Relaxed surfaces of Zr2Fe3Al (P63/mmc)

Miller indices refer to the conventional cell with roughly a = 5.0 Å, c = 8.3 Å. A slab's termination, or an adsorbate's site, needn't be the most stable one. Unless it was free, the lattice is the bulk crystal's, which may come from another functional.

A (10-10) slab (8 Al, 24 Fe and 16 Zr atoms), relaxed in r2SCAN:
48
Lattice="5.0538 0 0 0 16.5829 0 0 0 22.3744" pbc="T T F"
Fe 2.527 6.219 7.525
Fe 2.527 14.51 7.525
Zr 0 4.724 7.553
Zr 0 7.811 7.56
Zr 0 13.016 7.553
Zr 0 16.102 7.56
Fe 1.174 2.059 8.372
Fe 3.88 2.059 8.372
Fe 1.174 10.35 8.372
Fe 3.88 10.35 8.372
Al 2.527 0.007 8.97
Al 2.527 4.138 8.985
Al 2.527 8.299 8.97
Al 2.527 12.429 8.985
Fe 1.22 6.231 9.693
Fe 3.834 6.231 9.693
Fe 1.22 14.523 9.693
Fe 3.834 14.523 9.693
Zr 0 3.649 10.446
Zr 0 11.941 10.446
Zr 0 0.533 10.464
Fe 2.527 2.068 10.541
Zr 0 8.825 10.464
Fe 2.527 10.359 10.541
Fe 0 6.223 11.833
Fe 0 14.515 11.833
Zr 2.527 4.642 11.928
Zr 2.527 7.758 11.911
Zr 2.527 12.934 11.928
Zr 2.527 16.049 11.911
Fe 1.307 2.06 12.681
Fe 3.747 2.06 12.681
Fe 1.307 10.352 12.681
Fe 3.747 10.352 12.681
Al 0 4.154 13.389
Al 0 8.284 13.405
Al 0 12.445 13.389
Al 0 16.576 13.405
Fe 1.353 6.233 14.003
Fe 3.701 6.233 14.003
Fe 1.353 14.524 14.003
Fe 3.701 14.524 14.003
Zr 2.527 0.481 14.814
Fe 0 2.073 14.849
Zr 2.527 3.567 14.821
Zr 2.527 8.772 14.814
Fe 0 10.364 14.849
Zr 2.527 11.859 14.821

A (10-10) slab with F added as an adsorbate (16 Al, 1 F, 48 Fe and 32 Zr atoms, net moment 0.8 μB), relaxed in r2SCAN with the first 48 atoms held:
97
Lattice="10.1077 0 0 0 16.5829 0 0 0 22.3744" pbc="T T F"
Zr 0 4.724 6.303
Zr 5.054 4.724 6.303
Fe 2.527 6.219 6.275
Fe 7.581 6.219 6.275
Zr 0 7.811 6.31
Zr 5.054 7.811 6.31
Zr 0 13.016 6.303
Zr 5.054 13.016 6.303
Fe 2.527 14.51 6.275
Fe 7.581 14.51 6.275
Zr 0 16.102 6.31
Zr 5.054 16.102 6.31
Fe 1.174 2.059 7.122
Fe 3.88 2.059 7.122
Fe 6.228 2.059 7.122
Fe 8.933 2.059 7.122
Fe 1.174 10.35 7.122
Fe 3.88 10.35 7.122
Fe 6.228 10.35 7.122
Fe 8.933 10.35 7.122
Al 2.527 0.007 7.72
Al 7.581 0.007 7.72
Al 2.527 4.138 7.735
Al 7.581 4.138 7.735
Al 2.527 8.299 7.72
Al 7.581 8.299 7.72
Al 2.527 12.429 7.735
Al 7.581 12.429 7.735
Fe 1.22 6.231 8.443
Fe 3.834 6.231 8.443
Fe 6.274 6.231 8.443
Fe 8.888 6.231 8.443
Fe 1.22 14.523 8.443
Fe 3.834 14.523 8.443
Fe 6.274 14.523 8.443
Fe 8.888 14.523 8.443
Zr 0 0.533 9.214
Zr 5.054 0.533 9.214
Zr 0 3.649 9.196
Zr 5.054 3.649 9.196
Zr 0 8.825 9.214
Zr 5.054 8.825 9.214
Zr 0 11.941 9.196
Zr 5.054 11.941 9.196
Fe 2.527 2.068 9.291
Fe 7.581 2.068 9.291
Fe 2.527 10.359 9.291
Fe 7.581 10.359 9.291
Fe 0 6.225 10.586
Fe 5.053 6.221 10.584
Fe -0.001 14.514 10.587
Fe 5.054 14.522 10.582
Zr 2.526 4.643 10.681
Zr 7.581 4.644 10.678
Zr 2.524 7.759 10.661
Zr 7.578 7.757 10.661
Zr 2.522 12.936 10.676
Zr 7.577 12.939 10.674
Zr 2.526 16.05 10.666
Zr 7.583 16.054 10.663
Fe 1.305 2.06 11.432
Fe 3.745 2.06 11.431
Fe 6.363 2.061 11.432
Fe 8.803 2.06 11.433
Fe 1.32 10.352 11.437
Fe 3.754 10.356 11.434
Fe 6.358 10.353 11.414
Fe 8.804 10.351 11.451
Al 5.052 4.148 12.138
Al 0.003 4.157 12.143
Al 10.106 12.441 12.148
Al 5.042 12.458 12.134
Al 5.037 8.276 12.16
Al 10.105 8.283 12.161
Al 0.005 16.571 12.159
Al 5.054 16.581 12.151
Fe 1.352 6.241 12.76
Fe 3.702 6.223 12.762
Fe 6.398 6.224 12.751
Fe 8.747 6.229 12.751
Fe 1.36 14.503 12.76
Fe 3.708 14.533 12.764
Fe 6.401 14.536 12.755
Fe 8.756 14.525 12.757
Zr 2.527 0.481 13.571
Zr 7.582 0.483 13.566
Fe 0.002 2.073 13.603
Fe 5.053 2.073 13.603
Zr 2.524 3.566 13.574
Zr 7.581 3.574 13.571
Zr 2.499 8.758 13.561
Zr 7.564 8.775 13.559
Fe 5.109 10.375 13.568
Fe 9.99 10.363 13.623
Zr 2.513 11.904 13.569
Zr 7.558 11.88 13.566
F 1.7 10.339 14.922

A (10-10) slab (16 Al, 48 Fe and 32 Zr atoms), relaxed in r2SCAN with the first 48 atoms held:
96
Lattice="10.1077 0 0 0 16.5829 0 0 0 22.3744" pbc="T T F"
Zr 0 4.724 6.303
Zr 5.054 4.724 6.303
Fe 2.527 6.219 6.275
Fe 7.581 6.219 6.275
Zr 0 7.811 6.31
Zr 5.054 7.811 6.31
Zr 0 13.016 6.303
Zr 5.054 13.016 6.303
Fe 2.527 14.51 6.275
Fe 7.581 14.51 6.275
Zr 0 16.102 6.31
Zr 5.054 16.102 6.31
Fe 1.174 2.059 7.122
Fe 3.88 2.059 7.122
Fe 6.228 2.059 7.122
Fe 8.933 2.059 7.122
Fe 1.174 10.35 7.122
Fe 3.88 10.35 7.122
Fe 6.228 10.35 7.122
Fe 8.933 10.35 7.122
Al 2.527 0.007 7.72
Al 7.581 0.007 7.72
Al 2.527 4.138 7.735
Al 7.581 4.138 7.735
Al 2.527 8.299 7.72
Al 7.581 8.299 7.72
Al 2.527 12.429 7.735
Al 7.581 12.429 7.735
Fe 1.22 6.231 8.443
Fe 3.834 6.231 8.443
Fe 6.274 6.231 8.443
Fe 8.888 6.231 8.443
Fe 1.22 14.523 8.443
Fe 3.834 14.523 8.443
Fe 6.274 14.523 8.443
Fe 8.888 14.523 8.443
Zr 0 0.533 9.214
Zr 5.054 0.533 9.214
Zr 0 3.649 9.196
Zr 5.054 3.649 9.196
Zr 0 8.825 9.214
Zr 5.054 8.825 9.214
Zr 0 11.941 9.196
Zr 5.054 11.941 9.196
Fe 2.527 2.068 9.291
Fe 7.581 2.068 9.291
Fe 2.527 10.359 9.291
Fe 7.581 10.359 9.291
Fe 0 6.223 10.585
Fe 5.054 6.223 10.585
Fe 0.001 14.514 10.585
Fe 5.053 14.514 10.585
Zr 2.527 4.643 10.68
Zr 7.581 4.644 10.68
Zr 2.527 7.757 10.664
Zr 7.581 7.759 10.664
Zr 2.527 12.937 10.68
Zr 7.581 12.934 10.68
Zr 2.527 16.052 10.664
Zr 7.581 16.051 10.663
Fe 1.307 2.061 11.433
Fe 3.747 2.061 11.433
Fe 6.362 2.061 11.432
Fe 8.8 2.061 11.432
Fe 1.307 10.354 11.431
Fe 3.747 10.354 11.431
Fe 6.361 10.35 11.436
Fe 8.8 10.35 11.436
Al 0 4.152 12.142
Al 5.054 4.152 12.142
Al 0.001 12.443 12.144
Al 5.053 12.443 12.144
Al 0.001 8.283 12.158
Al 5.053 8.283 12.158
Al 0 16.574 12.156
Al 5.054 16.574 12.156
Fe 1.352 6.232 12.756
Fe 3.702 6.232 12.756
Fe 6.406 6.232 12.755
Fe 8.756 6.232 12.755
Fe 1.352 14.524 12.755
Fe 3.702 14.524 12.755
Fe 6.406 14.524 12.754
Fe 8.756 14.524 12.754
Zr 2.527 0.482 13.568
Zr 7.581 0.48 13.567
Fe 0 2.068 13.603
Fe 5.054 2.068 13.603
Zr 2.527 3.573 13.571
Zr 7.581 3.573 13.571
Zr 2.527 8.765 13.567
Zr 7.581 8.769 13.568
Fe 5.056 10.36 13.604
Fe 10.105 10.36 13.604
Zr 2.527 11.857 13.569
Zr 7.581 11.867 13.569
